Relaxed structures from a DFT study of SiH3SiH2 adsorbed on Ir(111) precovered with 1.9 acac per nm²

They can include metastable forms and reference structures, such as a clean host or a free molecule. Learned potentials proposed many of the starting structures, and made any amorphous part.

A slab (C15H26Ir150O6Si2), relaxed in rev-vdW-DF2 with the first 100 atoms held:
199
Lattice="13.643 0 0 -6.8215 11.8152 0 0 0 32.5" pbc="T T F"
Ir 1.364 0.788 6
Ir 4.093 0.788 6
Ir 6.821 0.788 6
Ir 9.55 0.788 6
Ir 12.279 0.788 6
Ir 0 3.151 6
Ir 2.729 3.151 6
Ir 5.457 3.151 6
Ir 8.186 3.151 6
Ir 10.914 3.151 6
Ir -1.364 5.514 6
Ir 1.364 5.514 6
Ir 4.093 5.514 6
Ir 6.822 5.514 6
Ir 9.55 5.514 6
Ir -2.729 7.877 6
Ir 0 7.877 6
Ir 2.729 7.877 6
Ir 5.457 7.877 6
Ir 8.186 7.877 6
Ir -4.093 10.24 6
Ir -1.364 10.24 6
Ir 1.364 10.24 6
Ir 4.093 10.24 6
Ir 6.822 10.24 6
Ir 0 0 8.228
Ir 2.729 0 8.228
Ir 5.457 0 8.228
Ir 8.186 0 8.228
Ir 10.914 0 8.228
Ir -1.364 2.363 8.228
Ir 1.364 2.363 8.228
Ir 4.093 2.363 8.228
Ir 6.822 2.363 8.228
Ir 9.55 2.363 8.228
Ir -2.729 4.726 8.228
Ir 0 4.726 8.228
Ir 2.729 4.726 8.228
Ir 5.457 4.726 8.228
Ir 8.186 4.726 8.228
Ir -4.093 7.089 8.228
Ir -1.364 7.089 8.228
Ir 1.364 7.089 8.228
Ir 4.093 7.089 8.228
Ir 6.821 7.089 8.228
Ir -5.457 9.452 8.228
Ir -2.729 9.452 8.228
Ir 0 9.452 8.228
Ir 2.729 9.452 8.228
Ir 5.457 9.452 8.228
Ir 0 1.575 10.456
Ir 2.729 1.575 10.456
Ir 5.457 1.575 10.456
Ir 8.186 1.575 10.456
Ir 10.914 1.575 10.456
Ir -1.364 3.938 10.456
Ir 1.364 3.938 10.456
Ir 4.093 3.938 10.456
Ir 6.822 3.938 10.456
Ir 9.55 3.938 10.456
Ir -2.729 6.301 10.456
Ir 0 6.301 10.456
Ir 2.729 6.301 10.456
Ir 5.457 6.301 10.456
Ir 8.186 6.301 10.456
Ir -4.093 8.665 10.456
Ir -1.364 8.665 10.456
Ir 1.364 8.665 10.456
Ir 4.093 8.665 10.456
Ir 6.821 8.665 10.456
Ir -5.457 11.027 10.456
Ir -2.729 11.027 10.456
Ir 0 11.027 10.456
Ir 2.729 11.027 10.456
Ir 5.457 11.027 10.456
Ir 1.364 0.788 12.684
Ir 4.093 0.788 12.684
Ir 6.821 0.788 12.684
Ir 9.55 0.788 12.684
Ir 12.279 0.788 12.684
Ir 0 3.151 12.684
Ir 2.729 3.151 12.684
Ir 5.457 3.151 12.684
Ir 8.186 3.151 12.684
Ir 10.914 3.151 12.684
Ir -1.364 5.514 12.684
Ir 1.364 5.514 12.684
Ir 4.093 5.514 12.684
Ir 6.822 5.514 12.684
Ir 9.55 5.514 12.684
Ir -2.729 7.877 12.684
Ir 0 7.877 12.684
Ir 2.729 7.877 12.684
Ir 5.457 7.877 12.684
Ir 8.186 7.877 12.684
Ir -4.093 10.24 12.684
Ir -1.364 10.24 12.684
Ir 1.364 10.24 12.684
Ir 4.093 10.24 12.684
Ir 6.822 10.24 12.684
Ir 5.466 0 14.894
Ir 8.172 -0.001 14.907
Ir 10.921 -0.001 14.878
Ir -1.365 2.368 14.886
Ir 1.364 2.371 14.888
Ir 4.106 2.356 14.889
Ir 6.824 2.358 14.895
Ir 9.547 2.366 14.891
Ir -2.714 4.733 14.922
Ir -0.013 4.734 14.918
Ir 2.73 4.74 14.905
Ir 5.472 4.734 14.934
Ir 8.185 4.732 14.936
Ir -1.364 7.081 14.904
Ir 1.376 7.092 14.932
Ir 4.09 7.097 14.927
Ir 6.818 7.088 14.938
Ir 9.539 7.089 14.913
Ir -2.731 9.439 14.89
Ir 2.729 9.445 14.912
Ir 5.463 9.439 14.924
Ir 8.184 9.442 14.896
Ir 0.014 9.45 14.948
Ir -6.805 11.805 14.92
Ir -4.107 11.804 14.89
Ir 4.083 3.9 17.041
Ir -2.724 11.044 17.03
Ir 10.906 1.549 17.063
Ir 0.012 1.562 17.061
Ir 2.734 1.593 17.061
Ir 5.437 1.565 17.149
Ir 1.392 3.894 17.066
Ir 6.84 3.942 17.107
Ir 9.562 3.912 17.052
Ir 5.468 6.295 17.098
Ir 8.196 6.301 17.112
Ir -1.39 8.703 17.059
Ir 1.372 8.682 17.131
Ir 4.097 8.728 17.146
Ir 6.83 8.685 17.148
Ir 0.016 11.031 17.13
Ir 5.454 11.047 17.066
Ir -5.442 11.076 17.128
Ir 2.752 11.076 17.055
Ir 8.195 1.589 17.184
Ir 2.722 6.247 17.178
Ir 0.037 6.349 17.221
Ir -2.783 6.36 17.247
Ir -4.086 8.729 17.166
Ir -1.353 3.824 17.29
H -1.317 3.051 18.701
H -3.185 6.635 18.775
H 0.229 6.726 18.782
Si -1.376 5.48 18.881
O 7.286 3.568 19.044
C 7.457 2.203 19.123
C -4.774 9.314 19.126
O -4.965 10.678 19.065
C 6.03 1.576 19.194
O 8.033 6.327 19.206
O 5.179 6.38 19.168
C 3.979 6.92 19.234
C 7.448 8.645 19.192
O -0.263 11.055 19.24
C 3.935 8.414 19.272
O 1.575 8.875 19.273
C 2.827 6.078 19.351
H 3.045 5.047 19.643
C 6.003 0.24 19.776
H 5.386 2.267 19.759
H 1.933 6.504 19.809
C 7.531 7.314 19.805
H 4.833 8.803 19.766
C 2.714 9.037 19.789
H 6.815 9.32 19.792
H -2.806 9.412 20.001
H 9.375 2.363 20.09
C -3.791 8.988 20.241
H 8.595 0.771 20.298
C 8.414 1.853 20.251
H -3.671 7.905 20.381
H 3.491 10.743 20.788
H 4.222 0.142 20.915
C 2.811 9.901 21.01
C 5.308 0.021 21.084
H 7.991 2.198 21.213
Si -1.386 5.525 21.215
C 7.177 7.111 21.248
H -4.149 9.434 21.189
H 1.824 10.289 21.288
H 7.164 6.04 21.483
H 6.195 7.556 21.463
H -1.323 10.827 21.467
H -0.207 4.768 21.73
H -2.647 4.898 21.713
H -1.311 6.94 21.691
H 5.609 0.783 21.819
H 3.256 9.341 21.847
H 7.916 7.625 21.885

A slab (C15H26Ir150O6Si2), relaxed in rev-vdW-DF2 with the first 100 atoms held:
199
Lattice="13.643 0 0 -6.8215 11.8152 0 0 0 32.5" pbc="T T F"
Ir 1.364 0.788 6
Ir 4.093 0.788 6
Ir 6.821 0.788 6
Ir 9.55 0.788 6
Ir 12.279 0.788 6
Ir 0 3.151 6
Ir 2.729 3.151 6
Ir 5.457 3.151 6
Ir 8.186 3.151 6
Ir 10.914 3.151 6
Ir -1.364 5.514 6
Ir 1.364 5.514 6
Ir 4.093 5.514 6
Ir 6.822 5.514 6
Ir 9.55 5.514 6
Ir -2.729 7.877 6
Ir 0 7.877 6
Ir 2.729 7.877 6
Ir 5.457 7.877 6
Ir 8.186 7.877 6
Ir -4.093 10.24 6
Ir -1.364 10.24 6
Ir 1.364 10.24 6
Ir 4.093 10.24 6
Ir 6.822 10.24 6
Ir 0 0 8.228
Ir 2.729 0 8.228
Ir 5.457 0 8.228
Ir 8.186 0 8.228
Ir 10.914 0 8.228
Ir -1.364 2.363 8.228
Ir 1.364 2.363 8.228
Ir 4.093 2.363 8.228
Ir 6.822 2.363 8.228
Ir 9.55 2.363 8.228
Ir -2.729 4.726 8.228
Ir 0 4.726 8.228
Ir 2.729 4.726 8.228
Ir 5.457 4.726 8.228
Ir 8.186 4.726 8.228
Ir -4.093 7.089 8.228
Ir -1.364 7.089 8.228
Ir 1.364 7.089 8.228
Ir 4.093 7.089 8.228
Ir 6.821 7.089 8.228
Ir -5.457 9.452 8.228
Ir -2.729 9.452 8.228
Ir 0 9.452 8.228
Ir 2.729 9.452 8.228
Ir 5.457 9.452 8.228
Ir 0 1.575 10.456
Ir 2.729 1.575 10.456
Ir 5.457 1.575 10.456
Ir 8.186 1.575 10.456
Ir 10.914 1.575 10.456
Ir -1.364 3.938 10.456
Ir 1.364 3.938 10.456
Ir 4.093 3.938 10.456
Ir 6.822 3.938 10.456
Ir 9.55 3.938 10.456
Ir -2.729 6.301 10.456
Ir 0 6.301 10.456
Ir 2.729 6.301 10.456
Ir 5.457 6.301 10.456
Ir 8.186 6.301 10.456
Ir -4.093 8.665 10.456
Ir -1.364 8.665 10.456
Ir 1.364 8.665 10.456
Ir 4.093 8.665 10.456
Ir 6.821 8.665 10.456
Ir -5.457 11.027 10.456
Ir -2.729 11.027 10.456
Ir 0 11.027 10.456
Ir 2.729 11.027 10.456
Ir 5.457 11.027 10.456
Ir 1.364 0.788 12.684
Ir 4.093 0.788 12.684
Ir 6.821 0.788 12.684
Ir 9.55 0.788 12.684
Ir 12.279 0.788 12.684
Ir 0 3.151 12.684
Ir 2.729 3.151 12.684
Ir 5.457 3.151 12.684
Ir 8.186 3.151 12.684
Ir 10.914 3.151 12.684
Ir -1.364 5.514 12.684
Ir 1.364 5.514 12.684
Ir 4.093 5.514 12.684
Ir 6.822 5.514 12.684
Ir 9.55 5.514 12.684
Ir -2.729 7.877 12.684
Ir 0 7.877 12.684
Ir 2.729 7.877 12.684
Ir 5.457 7.877 12.684
Ir 8.186 7.877 12.684
Ir -4.093 10.24 12.684
Ir -1.364 10.24 12.684
Ir 1.364 10.24 12.684
Ir 4.093 10.24 12.684
Ir 6.822 10.24 12.684
Ir 10.934 0.009 14.935
Ir -1.353 2.363 14.906
Ir 1.367 2.368 14.895
Ir 4.091 2.365 14.883
Ir 6.822 2.368 14.876
Ir 9.569 2.359 14.902
Ir -2.713 4.718 14.908
Ir -0.002 4.72 14.893
Ir 2.728 4.744 14.896
Ir 8.186 4.742 14.92
Ir 5.454 4.753 14.908
Ir -1.364 7.082 14.894
Ir 1.371 7.099 14.92
Ir 4.088 7.109 14.909
Ir 6.809 7.091 14.947
Ir 9.535 7.086 14.922
Ir -2.742 9.438 14.896
Ir 0.009 9.44 14.924
Ir 2.733 9.447 14.91
Ir 8.176 9.44 14.911
Ir -4.113 11.798 14.906
Ir -1.368 11.809 14.878
Ir 1.37 11.808 14.884
Ir 5.457 9.471 14.976
Ir -6.809 11.807 14.951
Ir 0.043 1.607 17.108
Ir 2.753 1.588 17.061
Ir 5.457 1.572 17.072
Ir 8.144 1.57 17.064
Ir 10.837 1.59 17.102
Ir 4.087 3.897 17.057
Ir 6.818 3.897 17.059
Ir 9.534 3.939 17.055
Ir 1.38 3.956 17.068
Ir -2.699 6.297 17.087
Ir -0.017 6.267 17.085
Ir 5.446 6.253 17.109
Ir 8.209 6.278 17.134
Ir 1.311 8.649 17.142
Ir 6.824 8.642 17.144
Ir -1.388 8.654 17.072
Ir 4.057 8.696 17.144
Ir -5.401 11.045 17.113
Ir -2.683 11.042 17.054
Ir -0.006 11.047 17.067
Ir 2.69 11.039 17.057
Ir -1.362 3.908 17.24
Ir 2.747 6.286 17.186
Ir -4.07 8.683 17.2
Ir 5.452 11.059 17.153
O 10.952 2.088 19.062
O 4.934 6.167 19.069
C 3.646 6.663 19.128
C -4.832 9.291 19.137
O -5.06 10.65 19.065
C -0.315 1.814 19.161
C -1.518 2.8 19.162
O 8.028 6.279 19.222
C 3.761 8.215 19.2
C 7.406 8.59 19.191
O 1.451 8.851 19.238
O 5.618 11.357 19.26
H 0.538 2.281 19.677
C 13.001 0.519 19.818
C 7.517 7.266 19.815
H 4.668 8.475 19.767
C 2.597 8.887 19.77
H 6.736 9.244 19.773
H 2.893 4.888 20.094
H -2.907 9.52 20.071
H -2.381 4.507 20.166
C 2.845 5.979 20.222
H 1.793 6.294 20.196
C -3.846 8.976 20.247
C -1.549 3.802 20.302
H -0.548 7.046 20.314
H -3.624 7.9 20.299
H -0.606 4.364 20.352
H 3.462 10.453 20.896
C 2.73 9.642 21.054
H 3.267 6.233 21.215
C 7.115 7.065 21.241
H -4.259 9.306 21.22
H 0.833 0.264 21.295
C 13.376 0.353 21.257
H -1.7 3.27 21.261
H 6.013 7.056 21.283
H 1.767 10.068 21.36
H 7.488 6.105 21.616
H 6.108 11.261 21.682
H -0.547 1.239 21.845
Si -0.861 7.298 21.755
H 3.127 8.987 21.846
H 7.469 7.895 21.87
H -2.227 6.742 22.039
H -0.912 8.773 21.991
H 0.973 4.89 22.853
Si 0.774 6.353 23.135
H 0.43 6.496 24.59

A slab (C15H26Ir150O6Si2), relaxed in rev-vdW-DF2 with the first 100 atoms held:
199
Lattice="13.643 0 0 -6.8215 11.8152 0 0 0 32.5" pbc="T T F"
Ir 1.364 0.788 6
Ir 4.093 0.788 6
Ir 6.821 0.788 6
Ir 9.55 0.788 6
Ir 12.279 0.788 6
Ir 0 3.151 6
Ir 2.729 3.151 6
Ir 5.457 3.151 6
Ir 8.186 3.151 6
Ir 10.914 3.151 6
Ir -1.364 5.514 6
Ir 1.364 5.514 6
Ir 4.093 5.514 6
Ir 6.822 5.514 6
Ir 9.55 5.514 6
Ir -2.729 7.877 6
Ir 0 7.877 6
Ir 2.729 7.877 6
Ir 5.457 7.877 6
Ir 8.186 7.877 6
Ir -4.093 10.24 6
Ir -1.364 10.24 6
Ir 1.364 10.24 6
Ir 4.093 10.24 6
Ir 6.822 10.24 6
Ir 0 0 8.228
Ir 2.729 0 8.228
Ir 5.457 0 8.228
Ir 8.186 0 8.228
Ir 10.914 0 8.228
Ir -1.364 2.363 8.228
Ir 1.364 2.363 8.228
Ir 4.093 2.363 8.228
Ir 6.822 2.363 8.228
Ir 9.55 2.363 8.228
Ir -2.729 4.726 8.228
Ir 0 4.726 8.228
Ir 2.729 4.726 8.228
Ir 5.457 4.726 8.228
Ir 8.186 4.726 8.228
Ir -4.093 7.089 8.228
Ir -1.364 7.089 8.228
Ir 1.364 7.089 8.228
Ir 4.093 7.089 8.228
Ir 6.821 7.089 8.228
Ir -5.457 9.452 8.228
Ir -2.729 9.452 8.228
Ir 0 9.452 8.228
Ir 2.729 9.452 8.228
Ir 5.457 9.452 8.228
Ir 0 1.575 10.456
Ir 2.729 1.575 10.456
Ir 5.457 1.575 10.456
Ir 8.186 1.575 10.456
Ir 10.914 1.575 10.456
Ir -1.364 3.938 10.456
Ir 1.364 3.938 10.456
Ir 4.093 3.938 10.456
Ir 6.822 3.938 10.456
Ir 9.55 3.938 10.456
Ir -2.729 6.301 10.456
Ir 0 6.301 10.456
Ir 2.729 6.301 10.456
Ir 5.457 6.301 10.456
Ir 8.186 6.301 10.456
Ir -4.093 8.665 10.456
Ir -1.364 8.665 10.456
Ir 1.364 8.665 10.456
Ir 4.093 8.665 10.456
Ir 6.821 8.665 10.456
Ir -5.457 11.027 10.456
Ir -2.729 11.027 10.456
Ir 0 11.027 10.456
Ir 2.729 11.027 10.456
Ir 5.457 11.027 10.456
Ir 1.364 0.788 12.684
Ir 4.093 0.788 12.684
Ir 6.821 0.788 12.684
Ir 9.55 0.788 12.684
Ir 12.279 0.788 12.684
Ir 0 3.151 12.684
Ir 2.729 3.151 12.684
Ir 5.457 3.151 12.684
Ir 8.186 3.151 12.684
Ir 10.914 3.151 12.684
Ir -1.364 5.514 12.684
Ir 1.364 5.514 12.684
Ir 4.093 5.514 12.684
Ir 6.822 5.514 12.684
Ir 9.55 5.514 12.684
Ir -2.729 7.877 12.684
Ir 0 7.877 12.684
Ir 2.729 7.877 12.684
Ir 5.457 7.877 12.684
Ir 8.186 7.877 12.684
Ir -4.093 10.24 12.684
Ir -1.364 10.24 12.684
Ir 1.364 10.24 12.684
Ir 4.093 10.24 12.684
Ir 6.822 10.24 12.684
Ir 8.191 0.009 14.902
Ir 10.925 0.017 14.91
Ir 1.367 2.364 14.883
Ir 4.101 2.363 14.878
Ir 6.833 2.374 14.905
Ir 9.542 2.365 14.91
Ir 12.264 2.353 14.91
Ir -0.001 4.729 14.886
Ir 2.734 4.741 14.895
Ir 5.468 4.74 14.944
Ir 8.187 4.723 14.95
Ir 10.901 4.718 14.904
Ir -1.369 7.089 14.89
Ir 1.379 7.099 14.925
Ir 4.092 7.099 14.93
Ir 6.816 7.082 14.947
Ir 9.532 7.08 14.917
Ir -2.74 9.441 14.893
Ir 0.02 9.445 14.924
Ir 5.461 9.44 14.928
Ir 8.183 9.439 14.902
Ir 2.735 9.454 14.907
Ir -6.805 11.798 14.921
Ir -4.109 11.797 14.907
Ir -1.363 11.808 14.872
Ir 4.071 3.89 17.049
Ir 2.731 11.054 17.05
Ir 5.436 1.549 17.055
Ir 0.025 1.589 17.064
Ir 2.738 1.6 17.069
Ir 10.963 1.571 17.13
Ir 1.353 3.915 17.065
Ir 6.806 3.93 17.125
Ir -1.334 3.964 17.063
Ir -2.708 6.308 17.078
Ir -0.026 6.297 17.075
Ir 5.457 6.292 17.112
Ir 8.228 6.297 17.135
Ir -1.378 8.663 17.073
Ir 1.328 8.671 17.142
Ir 4.086 8.721 17.145
Ir -2.689 11.042 17.051
Ir -0.012 11.032 17.07
Ir 5.467 11.035 17.067
Ir -5.43 11.072 17.132
Ir 8.156 1.553 17.157
Ir 9.596 3.903 17.185
Ir 2.694 6.255 17.152
Ir -4.069 8.694 17.178
Ir 6.836 8.674 17.153
O 10.805 2.085 19.072
C 9.734 2.952 19.142
C -4.775 9.307 19.125
O -4.97 10.668 19.059
C 8.444 2.073 19.203
O 6.711 3.732 19.213
O 8.024 6.332 19.22
O 5.117 6.385 19.177
C 3.923 6.944 19.231
C 7.445 8.646 19.196
C 2.754 6.118 19.31
C 3.907 8.433 19.282
O 1.547 8.903 19.289
H 2.943 5.09 19.632
H 1.842 6.566 19.706
C 2.707 9.125 19.749
H 8.682 1.167 19.782
C 7.287 2.757 19.774
H -0.449 6.721 19.835
C 7.518 7.321 19.815
H 4.817 8.812 19.76
H 6.816 9.33 19.791
H -2.834 9.487 20.027
H 10.884 4.483 20.12
C -3.781 8.966 20.221
C 9.94 3.942 20.274
H 9.12 4.67 20.329
H -3.583 7.885 20.267
H 3.5 10.967 20.454
C 2.847 10.157 20.827
H 6.323 1.304 20.973
C 6.742 2.318 21.097
H 1.866 10.571 21.089
H 10.012 3.389 21.231
H -4.171 9.31 21.198
Si -0.611 7.086 21.281
C 7.145 7.125 21.253
H 5.947 2.994 21.436
H -0.775 8.564 21.413
H 7.074 6.056 21.487
H 6.187 7.618 21.47
H 3.333 9.729 21.718
H 7.544 2.248 21.847
H -1.847 6.422 21.803
H 7.91 7.595 21.894
H 1.56 4.952 22.298
H 2.431 7.21 22.302
Si 1.216 6.379 22.576
H 0.898 6.514 24.031

A slab (C15H26Ir150O6Si2), relaxed in rev-vdW-DF2 with the first 100 atoms held:
199
Lattice="13.643 0 0 -6.8215 11.8152 0 0 0 32.5" pbc="T T F"
Ir 1.364 0.788 6
Ir 4.093 0.788 6
Ir 6.821 0.788 6
Ir 9.55 0.788 6
Ir 12.279 0.788 6
Ir 0 3.151 6
Ir 2.729 3.151 6
Ir 5.457 3.151 6
Ir 8.186 3.151 6
Ir 10.914 3.151 6
Ir -1.364 5.514 6
Ir 1.364 5.514 6
Ir 4.093 5.514 6
Ir 6.822 5.514 6
Ir 9.55 5.514 6
Ir -2.729 7.877 6
Ir 0 7.877 6
Ir 2.729 7.877 6
Ir 5.457 7.877 6
Ir 8.186 7.877 6
Ir -4.093 10.24 6
Ir -1.364 10.24 6
Ir 1.364 10.24 6
Ir 4.093 10.24 6
Ir 6.822 10.24 6
Ir 0 0 8.228
Ir 2.729 0 8.228
Ir 5.457 0 8.228
Ir 8.186 0 8.228
Ir 10.914 0 8.228
Ir -1.364 2.363 8.228
Ir 1.364 2.363 8.228
Ir 4.093 2.363 8.228
Ir 6.822 2.363 8.228
Ir 9.55 2.363 8.228
Ir -2.729 4.726 8.228
Ir 0 4.726 8.228
Ir 2.729 4.726 8.228
Ir 5.457 4.726 8.228
Ir 8.186 4.726 8.228
Ir -4.093 7.089 8.228
Ir -1.364 7.089 8.228
Ir 1.364 7.089 8.228
Ir 4.093 7.089 8.228
Ir 6.821 7.089 8.228
Ir -5.457 9.452 8.228
Ir -2.729 9.452 8.228
Ir 0 9.452 8.228
Ir 2.729 9.452 8.228
Ir 5.457 9.452 8.228
Ir 0 1.575 10.456
Ir 2.729 1.575 10.456
Ir 5.457 1.575 10.456
Ir 8.186 1.575 10.456
Ir 10.914 1.575 10.456
Ir -1.364 3.938 10.456
Ir 1.364 3.938 10.456
Ir 4.093 3.938 10.456
Ir 6.822 3.938 10.456
Ir 9.55 3.938 10.456
Ir -2.729 6.301 10.456
Ir 0 6.301 10.456
Ir 2.729 6.301 10.456
Ir 5.457 6.301 10.456
Ir 8.186 6.301 10.456
Ir -4.093 8.665 10.456
Ir -1.364 8.665 10.456
Ir 1.364 8.665 10.456
Ir 4.093 8.665 10.456
Ir 6.821 8.665 10.456
Ir -5.457 11.027 10.456
Ir -2.729 11.027 10.456
Ir 0 11.027 10.456
Ir 2.729 11.027 10.456
Ir 5.457 11.027 10.456
Ir 1.364 0.788 12.684
Ir 4.093 0.788 12.684
Ir 6.821 0.788 12.684
Ir 9.55 0.788 12.684
Ir 12.279 0.788 12.684
Ir 0 3.151 12.684
Ir 2.729 3.151 12.684
Ir 5.457 3.151 12.684
Ir 8.186 3.151 12.684
Ir 10.914 3.151 12.684
Ir -1.364 5.514 12.684
Ir 1.364 5.514 12.684
Ir 4.093 5.514 12.684
Ir 6.822 5.514 12.684
Ir 9.55 5.514 12.684
Ir -2.729 7.877 12.684
Ir 0 7.877 12.684
Ir 2.729 7.877 12.684
Ir 5.457 7.877 12.684
Ir 8.186 7.877 12.684
Ir -4.093 10.24 12.684
Ir -1.364 10.24 12.684
Ir 1.364 10.24 12.684
Ir 4.093 10.24 12.684
Ir 6.822 10.24 12.684
Ir 2.722 0.013 14.926
Ir 5.453 0.005 14.873
Ir 8.188 0.018 14.898
Ir 10.933 0.02 14.899
Ir 1.368 2.362 14.903
Ir 4.1 2.36 14.897
Ir 6.815 2.367 14.929
Ir 9.543 2.368 14.903
Ir 12.274 2.358 14.896
Ir 0.007 4.723 14.876
Ir 2.744 4.725 14.922
Ir 8.185 4.722 14.944
Ir 10.902 4.719 14.899
Ir -1.367 7.09 14.88
Ir 1.383 7.1 14.919
Ir 4.093 7.095 14.925
Ir 6.813 7.084 14.946
Ir 9.531 7.081 14.906
Ir 5.468 9.446 14.925
Ir 8.184 9.444 14.897
Ir -2.738 9.451 14.887
Ir 0.019 9.451 14.916
Ir 2.738 9.457 14.895
Ir -6.797 11.808 14.928
Ir 5.47 4.731 14.954
Ir -1.347 3.984 17.045
Ir -2.691 10.996 17.04
Ir 2.737 11.056 17.035
Ir 10.934 1.588 17.092
Ir 1.321 3.986 17.068
Ir 6.852 3.953 17.13
Ir -2.703 6.317 17.068
Ir -0.03 6.312 17.061
Ir 5.462 6.324 17.123
Ir 8.23 6.302 17.127
Ir -1.369 8.655 17.065
Ir 1.335 8.682 17.13
Ir 4.088 8.727 17.126
Ir 6.842 8.665 17.149
Ir -5.404 11.005 17.106
Ir 0.013 10.996 17.056
Ir 5.445 11.018 17.093
Ir 2.691 1.547 17.206
Ir 5.539 1.493 17.225
Ir -0.029 1.596 17.195
Ir 8.21 1.578 17.163
Ir 9.609 3.925 17.177
Ir 4.09 4.002 17.155
Ir 2.676 6.299 17.17
Ir -4.063 8.673 17.175
H 12.904 0.42 18.295
H 5.932 0.923 18.68
Si 4.115 2.338 18.829
H 4.246 4.238 18.766
O 10.866 2.117 19.049
Si 1.262 2.003 19.094
C 9.817 2.999 19.133
C -4.763 9.269 19.125
O -4.951 10.629 19.053
C 8.51 2.131 19.204
O 6.815 3.819 19.247
O 8.031 6.321 19.221
O 5.07 6.46 19.215
C 7.449 8.628 19.197
C 2.679 6.287 19.343
C 3.893 7.053 19.254
C 3.912 8.539 19.272
O 1.558 9.036 19.281
H 1.387 3.368 19.744
H 2.796 5.27 19.721
H 1.789 6.798 19.713
H 4.833 8.917 19.728
C 2.724 9.267 19.716
H 8.749 1.233 19.797
C 7.43 2.884 19.829
C 7.513 7.304 19.814
H 6.828 9.319 19.791
H -2.821 9.443 20.031
H 11.007 4.527 20.057
H 1.21 1.048 20.248
C -3.77 8.923 20.224
H 4.202 2.362 20.319
C 10.063 3.997 20.251
H 9.254 4.735 20.325
H -3.569 7.843 20.268
H 3.576 11.113 20.352
C 2.893 10.341 20.75
H 1.924 10.796 20.989
H 10.165 3.456 21.211
H -4.164 9.267 21.199
H 6.671 1.578 21.333
C 7.066 2.606 21.257
C 7.133 7.103 21.25
H 6.993 6.036 21.459
H 6.215 7.655 21.487
H 6.309 3.314 21.616
H 3.358 9.934 21.663
H 7.963 2.649 21.893
H 7.937 7.5 21.894
